Relaxed point defects in MgAl2O4 (P4122)

Each is one defect in a periodic cell, named by the atoms that it adds and removes. Nearby atoms may have rearranged, and its site needn't be the most stable one. Unless it was free, the lattice is the bulk crystal's, which may come from another functional.

Ge in place of one Al atom (Al31GeMg16O64, charge +1), loosely relaxed in r2SCAN:
112
Lattice="5.6933 5.6933 -8.0062 5.6933 -5.6933 -8.0062 -5.6933 5.6933 -8.0062" pbc="T T T"
Mg 5.669 4.259 -20.008
O 4.191 5.633 -19.979
O 7.201 2.908 -19.923
Al 4.237 7.14 -19.011
O 5.756 1.51 -18.061
O 2.796 4.185 -18.108
Al 7.097 2.845 -18.012
O 5.755 4.183 -17.969
O 2.796 1.503 -17.927
O 8.491 1.506 -17.922
O 2.796 7.198 -17.919
Al 4.241 4.242 -17.011
O 4.18 0.066 -16.052
O 9.877 0.061 -16.059
Al 2.848 1.4 -16.051
O 1.507 2.786 -16.1
O 7.201 2.797 -16.106
O 4.184 5.753 -16.056
O 1.506 8.487 -16.11
O 1.51 0.068 -15.961
O 7.204 0.062 -15.968
Mg 5.696 1.406 -16.014
Al 8.54 1.403 -16.016
O 1.51 5.758 -15.969
Al 2.847 7.098 -16.014
O 4.179 2.786 -15.905
Al 1.449 4.251 -15.02
Al 1.448 9.929 -15.018
O 2.886 1.493 -14.091
O 8.602 1.507 -14.106
O -0.058 4.166 -14.052
O 5.636 4.19 -14.055
O 2.9 7.201 -14.104
O -0.059 9.884 -14.051
Mg 4.308 -0.016 -14.016
Mg 9.954 -0.024 -14.02
O -0.048 1.49 -13.969
O 5.625 1.512 -13.964
Al 4.32 2.87 -14.01
Mg -1.403 5.699 -14.013
Mg 4.29 5.7 -14.015
O -0.06 7.205 -13.966
Al -1.406 8.536 -14.014
O 2.897 4.176 -13.914
Ge 1.449 1.447 -13.01
Al 7.145 1.45 -13.009
Al 1.451 7.143 -13.014
O 1.492 -0.052 -12.053
O 7.205 -0.061 -12.056
O -1.495 2.893 -12.114
O 4.176 2.896 -12.108
O 1.513 5.624 -12.057
O -1.51 8.587 -12.107
Al 2.876 -1.44 -12.007
Mg 5.699 -1.405 -12.01
Al 8.537 -1.407 -12.01
O 4.166 -0.059 -11.971
Mg -0.016 4.307 -12.007
Al 2.871 4.319 -12.012
Mg 5.701 4.289 -12.008
O -1.511 5.632 -11.969
O 4.191 5.634 -11.968
O 7.198 -2.793 -11.916
O 1.494 2.886 -11.931
O 7.202 2.9 -11.919
Al 4.253 1.448 -11.002
Al -1.448 7.141 -11.014
O 5.759 -4.185 -10.058
O 2.794 -1.5 -10.109
O 0.069 1.509 -10.063
O 5.759 1.509 -10.054
O -2.895 4.19 -10.104
O 2.787 4.178 -10.117
Al 7.097 -2.845 -10.015
O 5.756 -1.511 -9.965
Mg 1.403 -0.008 -9.974
Mg 7.102 0 -10.008
Al 1.401 2.847 -9.971
Al 7.1 2.846 -10.01
O 0.067 4.179 -9.969
O 5.754 4.183 -9.966
Mg 1.407 5.695 -10.008
O 2.787 1.505 -9.923
Al 4.247 -1.447 -9.008
Al -1.448 4.244 -9.009
Al 4.244 4.24 -9.012
O 4.183 0.061 -8.051
O 1.505 2.795 -8.095
Mg 5.687 -4.291 -8.042
O 1.51 0.066 -7.959
Mg -0.003 1.406 -8.002
Al 2.85 1.403 -8.001
Mg 5.694 1.408 -8.009
O 4.195 -2.901 -7.907
O -1.503 2.798 -7.913
O 4.187 2.795 -7.915
Al 1.45 -1.444 -7.007
Al 1.449 4.244 -7.002
O 2.901 1.504 -6.1
Al 4.255 -2.819 -6.01
O -0.061 1.511 -5.962
Al -1.398 2.843 -6.01
O -0.061 4.182 -6.048
O 2.897 -1.499 -5.912
O -2.8 4.197 -5.903
O 2.895 4.183 -5.91
Al 1.45 1.45 -5.005
O -1.497 2.895 -4.099
Al 2.845 -1.399 -4.001
O 1.512 -0.062 -4.048
Al -1.443 1.449 -3.003
Mg 1.406 -0.004 -2.009

Ge in place of one Al atom (Al31GeMg16O64, charge -1), loosely relaxed in r2SCAN:
112
Lattice="5.6933 5.6933 -8.0062 5.6933 -5.6933 -8.0062 -5.6933 5.6933 -8.0062" pbc="T T T"
Mg 5.687 4.239 -19.999
Al 2.847 4.288 -20.009
O 4.182 5.623 -19.967
O 7.214 2.841 -19.91
O 5.764 1.506 -18.059
O 2.797 4.194 -18.112
Al 7.107 2.839 -18.012
O 5.761 4.17 -17.959
O 2.801 1.507 -17.931
O 8.493 1.497 -17.911
O 2.805 7.199 -17.92
Al 4.256 4.265 -17.029
O 9.866 0.06 -16.064
O 1.519 2.793 -16.11
O 7.196 2.795 -16.112
O 4.192 5.766 -16.059
O 1.512 8.492 -16.098
O 1.525 0.068 -15.971
O 7.204 0.063 -15.964
Al 2.899 1.408 -16.041
Mg 5.702 1.41 -16.015
Al 8.538 1.408 -16.01
O 4.243 2.836 -15.976
O 1.517 5.747 -15.96
Mg 0.01 7.099 -16.01
Al 2.853 7.096 -16.011
Al 1.457 4.223 -14.989
Al 7.143 4.236 -15.019
O 3.148 1.495 -14.27
O -0.286 1.497 -14.101
O 8.535 1.515 -14.112
O -0.068 4.185 -14.051
O 5.644 4.194 -14.051
O 2.908 7.195 -14.11
O -0.066 9.872 -14.053
Mg 4.33 -0.007 -14.025
Mg 9.932 -0.013 -14.023
O 5.687 1.517 -13.971
Al 4.325 2.845 -14.037
Mg -1.401 5.691 -14.01
Mg 4.288 5.688 -14.01
O -0.06 7.201 -13.969
Al -1.398 8.535 -14.009
O 2.912 4.19 -13.909
Ge 1.436 1.431 -13.014
Al 7.146 1.451 -12.992
Al 1.457 7.141 -13.02
O -1.511 2.908 -12.101
O 4.197 2.905 -12.104
O -1.51 8.58 -12.103
Al 2.859 -1.446 -11.983
Mg 5.698 -1.408 -12.003
O 4.194 -0.073 -11.962
O 7.207 -0.066 -12.043
Al -2.845 4.288 -12.003
Mg -0.001 4.319 -11.989
Al 2.851 4.315 -11.978
Mg 5.694 4.282 -12.002
O -1.515 5.637 -11.964
O 4.199 5.637 -11.962
O 1.523 5.677 -12.045
O 7.201 -2.797 -11.911
O 1.504 -0.279 -11.912
O 7.201 2.903 -11.902
O 1.502 3.129 -11.745
Al -1.424 1.452 -11.017
Al 4.23 1.451 -11.023
Al -1.435 7.138 -11.001
Al 4.243 7.137 -10.994
O 5.762 -4.182 -10.053
O 2.825 -1.54 -10.074
O 5.753 1.51 -10.053
O -2.899 4.186 -10.1
Al 7.105 -2.844 -9.999
O 5.769 -1.506 -9.96
Mg 1.417 -0.017 -9.989
Mg 7.105 0.004 -10.002
O 0.072 1.518 -10.041
Al 7.102 2.846 -10.001
Al 1.412 2.891 -9.971
O 2.84 4.235 -10.041
O 5.772 4.185 -9.953
Mg 1.416 5.695 -10.001
O 2.8 1.513 -9.901
O 0.054 4.21 -9.914
Al 4.257 -1.441 -9.005
Al -1.453 4.234 -9.004
Al 4.269 4.248 -8.987
O 1.513 2.794 -8.081
O -1.475 5.741 -8.096
Mg 5.68 -4.282 -8.017
O 1.518 0.063 -7.955
O 4.193 0.07 -8.046
Mg 0.007 1.408 -8.006
Al 2.856 1.406 -8.007
O 4.155 -2.873 -7.938
O -1.502 2.789 -7.906
O 4.2 2.791 -7.9
Al -4.235 4.264 -6.989
Al 1.451 4.252 -7.007
O 2.902 1.501 -6.095
Al 4.247 -2.841 -6.027
O -0.056 1.505 -5.959
Al -1.4 2.842 -6.003
O -0.05 4.172 -6.043
O 2.89 -1.494 -5.907
O -2.779 4.178 -5.907
O 2.891 4.176 -5.904
Al 1.453 1.446 -4.999
O -1.489 2.885 -4.093
O 1.511 -0.062 -4.039
Mg 1.414 0.001 -1.993

Ge in place of one Al atom (Al79GeMg40O160, atomic moments summing to 0.8 μB), relaxed in r2SCAN:
280
Lattice="5.6933 11.3867 -8.0062 5.6933 11.3867 8.0062 11.3867 -5.6933 -8.0062" pbc="T T T"
Mg 15.632 5.674 -14.024
O 16.91 7.187 -14.038
O 15.566 2.889 -12.102
O 12.894 5.63 -12.052
O 15.576 8.594 -12.108
Al 14.229 4.287 -12.006
O 15.571 5.628 -11.967
Mg 17.066 10.016 -11.994
O 12.893 8.59 -11.917
O 18.573 8.718 -11.825
Al 15.635 7.143 -11.01
O 11.45 1.509 -10.051
O 14.182 4.187 -10.1
O 11.451 7.201 -10.054
O 17.147 7.211 -10.05
O 14.184 9.882 -10.102
Mg 12.795 -0.001 -10.007
Al 12.791 2.846 -10.006
O 11.45 4.184 -9.962
Mg 12.796 5.693 -10.008
Al 12.795 8.539 -10.011
Al 18.483 8.567 -9.969
O 11.455 9.871 -9.973
Mg 18.492 11.399 -9.998
O 14.181 1.504 -9.912
O 14.185 7.199 -9.914
O 17.136 9.901 -9.933
O 19.879 12.901 -9.908
Al 9.939 4.245 -9.007
Al 15.628 4.242 -9
Al 9.945 9.929 -9.021
Al 15.625 9.946 -8.995
O 9.876 0.065 -8.053
O 12.891 2.795 -8.1
O 9.879 5.757 -8.052
O 7.201 8.492 -8.1
O 12.894 8.489 -8.104
O 9.901 11.441 -8.083
O 18.585 14.186 -8.101
Mg 11.375 -4.287 -8.036
O 12.896 0.06 -7.96
Mg 11.387 1.407 -8.007
Al 14.233 1.404 -8.005
O 12.898 5.756 -7.964
O 15.571 5.757 -8.049
Al 8.542 7.1 -8.007
Mg 11.389 7.1 -8.009
Al 14.235 7.1 -8.006
Mg 17.078 7.104 -8.002
O 12.903 11.449 -7.966
O 7.21 11.454 -7.963
O 15.569 11.456 -8.042
O 18.593 11.458 -7.953
Mg 11.398 12.798 -8.016
Al 14.237 12.795 -8.004
Mg 17.081 12.798 -8.003
Al 19.93 12.796 -8.002
O 9.882 2.796 -7.914
O 15.572 2.795 -7.908
O 9.884 8.488 -7.915
O 15.573 8.491 -7.908
O 15.579 14.186 -7.91
O 21.269 14.187 -7.91
Al 12.837 -1.454 -7.002
Al 7.144 4.245 -7.006
Al 12.835 4.246 -7.007
Al 7.143 9.942 -7.004
Al 12.842 9.938 -7.009
Al 18.53 9.947 -6.997
Al 18.521 15.632 -7.008
O 8.719 12.879 -6.188
O 8.592 1.505 -6.102
O 14.284 1.507 -6.1
O 11.325 4.185 -6.051
O 8.594 7.198 -6.101
O 14.283 7.2 -6.098
O 14.293 12.895 -6.097
O 19.981 12.894 -6.096
Al 9.947 -2.831 -6.017
O 11.322 -1.516 -6.046
Mg 9.981 0.002 -6.009
O 11.324 1.512 -5.963
Al 9.983 2.847 -6.008
Mg 9.98 5.693 -6.008
Mg 15.671 5.695 -6.004
O 5.633 7.205 -5.958
O 11.324 7.202 -5.965
O 17.016 7.205 -5.958
Al 4.289 8.538 -6.005
Al 9.984 8.538 -6.008
Al 15.675 8.542 -6.003
O 5.629 9.88 -6.045
O 11.334 9.869 -6.049
O 17.017 9.88 -6.046
Mg 10.016 11.373 -6.021
Mg 15.675 11.391 -6.002
O 11.357 12.903 -5.97
O 17.022 12.9 -5.957
Al 10.012 14.243 -6.02
Al 15.678 14.235 -6.003
O 11.332 15.579 -6.047
O 17.016 15.572 -6.046
Mg 15.669 17.079 -6.003
O 8.583 -1.498 -5.914
O 8.594 4.188 -5.913
O 14.284 4.19 -5.911
O 8.595 9.882 -5.908
O 14.287 9.884 -5.91
O 14.285 15.574 -5.908
O 19.968 15.568 -5.909
Al 7.145 1.446 -5.006
Al 12.835 1.462 -5.006
Al 7.145 7.132 -5.005
Al 12.833 7.145 -5.006
Ge 7.14 12.834 -5.005
Al 12.848 12.839 -5.001
Al 18.532 12.838 -5.002
Al 18.518 18.528 -5.003
O 4.191 2.898 -4.1
O 9.884 2.899 -4.101
O 15.573 2.901 -4.097
O 7.207 5.623 -4.051
O 9.889 8.584 -4.098
O 15.574 8.594 -4.098
O 9.876 14.286 -4.102
O 15.575 14.285 -4.095
Mg 5.695 -1.41 -4.006
Al 8.539 -1.404 -4.003
O 7.202 -0.065 -4.049
O 9.869 -0.052 -3.962
O 12.902 -0.03 -4.038
Mg 5.698 4.283 -4.006
Al 8.543 4.286 -4.006
Mg 11.387 4.289 -4.005
Al 14.231 4.292 -4.004
O 4.187 5.628 -3.958
O 9.878 5.63 -3.962
O 12.895 5.635 -4.05
O 15.569 5.632 -3.961
Mg 5.673 9.94 -3.988
Al 8.556 9.948 -3.992
Mg 11.388 9.982 -4.003
Al 14.233 9.984 -4.004
Mg 17.081 9.981 -4.003
O 7.186 11.219 -3.977
O 9.87 11.323 -3.964
O 12.898 11.326 -4.048
O 15.571 11.326 -3.957
O 18.591 11.326 -4.048
Al 8.55 15.706 -3.987
Mg 11.387 15.671 -3.999
Al 14.233 15.676 -4
Mg 17.079 15.672 -4
O 9.886 17.026 -3.958
O 12.896 17.017 -4.044
O 15.571 17.017 -3.957
O 7.204 2.895 -3.913
O 12.89 2.907 -3.91
O 7.205 8.563 -3.899
O 12.89 8.594 -3.911
O 12.895 14.287 -3.905
O 18.584 14.285 -3.905
Al 4.254 1.447 -3.01
Al 9.94 1.455 -3.001
Al 4.245 7.135 -2.997
Al 9.938 7.136 -3
Al 15.628 7.143 -3.007
Al 9.932 12.837 -3.006
Al 15.632 12.837 -3.001
Al 9.939 18.535 -2.999
Al 15.632 18.528 -3.002
O 5.764 1.511 -2.055
O 2.797 4.19 -2.1
O 8.494 4.187 -2.099
O 14.18 4.191 -2.099
O 17.144 7.203 -2.057
O 8.496 9.864 -2.083
O 14.179 9.886 -2.1
O 8.505 15.602 -2.067
O 14.184 15.576 -2.094
Mg 7.103 0 -2.004
O 11.449 1.517 -2.043
Al 7.103 2.848 -2.006
Al 12.792 2.852 -2.002
O 5.764 4.187 -1.968
O 11.449 4.188 -1.959
Mg 7.106 5.691 -2.004
Mg 12.793 5.695 -2.004
O 5.756 7.196 -2.042
O 11.448 7.203 -2.046
Al 7.1 8.53 -1.994
Al 12.788 8.543 -2.005
Al 18.487 8.543 -2.004
O 11.448 9.879 -1.959
O 17.143 9.877 -1.959
Mg 7.099 11.376 -1.971
Mg 12.792 11.39 -2.004
O 11.446 12.899 -2.048
Al 12.792 14.235 -2
O 11.454 15.573 -1.953
Mg 12.796 17.082 -1.999
O 11.451 18.593 -2.043
Al 12.792 19.928 -2.002
O 2.799 1.505 -1.923
O 8.492 1.506 -1.907
O 8.492 7.19 -1.902
O 14.177 7.202 -1.913
O 5.752 9.862 -1.941
O 8.484 12.898 -1.905
O 14.182 12.893 -1.908
O 14.183 18.587 -1.907
Al 9.94 4.246 -1.001
Al 15.628 4.244 -1.007
Al 4.253 4.255 -1.014
Al 9.942 9.934 -0.995
Al 15.627 9.944 -1.008
Al 9.949 15.64 -0.987
O 1.512 2.79 -0.097
O 7.206 2.799 -0.099
O 15.555 5.754 -0.06
O 7.199 8.484 -0.089
O 12.882 8.492 -0.1
O 7.199 14.186 -0.079
O 12.892 14.182 -0.094
Al 2.874 1.403 -0.038
O 4.184 5.759 -0.046
O 7.203 5.754 0.044
O 9.876 5.754 -0.041
O 12.889 5.756 0.041
Mg 5.693 7.1 0.003
Al 8.54 7.095 0.004
Mg 11.383 7.101 0.001
Al 14.222 7.102 -0.008
O 9.877 11.449 -0.043
O 12.894 11.451 0.042
Al 8.542 12.794 0.003
Mg 11.386 12.796 -0.001
Al 14.233 12.793 -0.002
O 12.898 17.145 0.046
O 9.885 17.151 -0.034
Mg 11.39 18.493 0.003
O 4.216 2.811 0.066
O 9.881 8.486 0.099
O 15.556 8.498 0.08
O 7.202 11.451 0.055
O 9.884 14.183 0.099
Al 7.147 4.245 0.999
Al 7.141 9.935 1.005
Al 12.828 9.939 0.995
O 8.587 7.196 1.91
O 14.255 7.204 1.897
O 8.594 12.892 1.909
Mg 4.283 5.694 2
O 5.629 7.203 2.047
O 11.316 7.201 2.049
Al 4.288 8.54 2.002
Al 9.978 8.537 2.002
O 5.628 9.878 1.958
O 11.321 9.875 1.956
Mg 9.979 11.386 2.001
O 11.326 12.894 2.046
Al 9.985 14.233 2.003
O 11.327 15.571 1.956
Mg 9.982 17.082 2.005
O 2.899 4.183 2.101
O 8.591 9.879 2.096
O 8.595 15.577 2.098
Al 7.139 7.14 3.004
Al 7.143 12.836 3.002
O 9.881 8.589 3.909
Mg 5.693 9.98 4.002
Al 8.539 9.98 4.001
O 7.203 11.323 3.956
O 9.878 11.321 4.045
Al 8.542 15.676 4.002
O 7.196 8.59 4.097
O 7.2 14.287 4.096
O 8.489 9.879 5.906
O 5.755 9.878 6.048
Mg 7.103 11.385 6.001

Ge in place of one Al atom (Al31GeMg16O64, charge -1), loosely relaxed in HSE06:
112
Lattice="5.6933 5.6933 -8.0062 5.6933 -5.6933 -8.0062 -5.6933 5.6933 -8.0062" pbc="T T T"
Mg 5.689 4.242 -19.999
Al 2.846 4.288 -20.009
O 4.181 5.623 -19.964
O 7.215 2.842 -19.91
O 5.763 1.508 -18.061
O 2.798 4.192 -18.114
Al 7.107 2.842 -18.012
O 5.76 4.172 -17.959
O 2.8 1.507 -17.93
O 8.493 1.499 -17.91
O 2.8 7.199 -17.917
Al 4.256 4.265 -17.03
O 9.868 0.062 -16.062
O 1.52 2.794 -16.11
O 7.197 2.795 -16.113
O 4.19 5.766 -16.061
O 1.512 8.489 -16.101
O 1.526 0.066 -15.964
O 7.205 0.064 -15.963
Al 2.901 1.407 -16.041
Mg 5.7 1.411 -16.014
Al 8.538 1.408 -16.01
O 4.241 2.839 -15.978
O 1.517 5.751 -15.961
Mg 0.007 7.099 -16.008
Al 2.854 7.097 -16.01
Al 1.459 4.228 -14.995
Al 7.145 4.235 -15.019
O 3.142 1.497 -14.267
O -0.275 1.499 -14.094
O 8.539 1.517 -14.114
O -0.062 4.184 -14.054
O 5.645 4.193 -14.052
O 2.907 7.196 -14.111
O -0.064 9.869 -14.056
Mg 4.331 -0.007 -14.027
Mg 9.935 -0.012 -14.022
O 5.686 1.519 -13.967
Al 4.325 2.845 -14.04
Mg -1.4 5.69 -14.011
Mg 4.285 5.685 -14.01
O -0.058 7.202 -13.966
Al -1.399 8.534 -14.01
O 2.905 4.185 -13.908
Ge 1.437 1.433 -13.014
Al 7.15 1.451 -12.996
Al 1.459 7.141 -13.017
O -1.51 2.905 -12.098
O 4.194 2.899 -12.105
O -1.509 8.581 -12.104
Al 2.856 -1.443 -11.983
Mg 5.697 -1.406 -12.001
O 4.191 -0.068 -11.961
O 7.207 -0.065 -12.046
Al -2.845 4.285 -12.002
Mg -0.001 4.32 -11.988
Al 2.851 4.315 -11.975
Mg 5.693 4.28 -12.002
O -1.517 5.637 -11.963
O 4.199 5.637 -11.96
O 1.524 5.675 -12.048
O 7.2 -2.799 -11.911
O 1.506 -0.268 -11.921
O 7.201 2.901 -11.902
O 1.504 3.125 -11.747
Al -1.433 1.451 -11.014
Al 4.234 1.452 -11.017
Al -1.437 7.139 -11
Al 4.24 7.138 -10.995
O 5.76 -4.181 -10.053
O 2.825 -1.539 -10.076
O 5.757 1.512 -10.052
O -2.897 4.185 -10.1
Al 7.105 -2.843 -9.999
O 5.766 -1.509 -9.957
Mg 1.417 -0.016 -9.992
Mg 7.105 0 -10.004
O 0.069 1.52 -10.049
Al 7.103 2.849 -10.003
Al 1.414 2.892 -9.972
O 2.842 4.234 -10.039
O 5.771 4.183 -9.95
Mg 1.416 5.694 -10.001
O 2.803 1.513 -9.902
O 0.054 4.207 -9.913
Al 4.253 -1.444 -9.004
Al -1.452 4.235 -9.004
Al 4.268 4.251 -8.984
O 1.513 2.794 -8.083
O -1.477 5.74 -8.097
Mg 5.682 -4.283 -8.015
O 1.518 0.062 -7.955
O 4.191 0.068 -8.048
Mg 0.007 1.408 -8.009
Al 2.856 1.405 -8.007
O 4.157 -2.873 -7.933
O -1.502 2.789 -7.906
O 4.198 2.792 -7.899
Al -4.234 4.257 -6.992
Al 1.452 4.252 -7.008
O 2.901 1.501 -6.096
Al 4.252 -2.842 -6.024
O -0.057 1.506 -5.958
Al -1.403 2.843 -6.003
O -0.049 4.169 -6.044
O 2.891 -1.498 -5.906
O -2.782 4.179 -5.906
O 2.892 4.177 -5.903
Al 1.452 1.445 -5.001
O -1.491 2.887 -4.094
O 1.513 -0.063 -4.041
Mg 1.414 0 -1.991
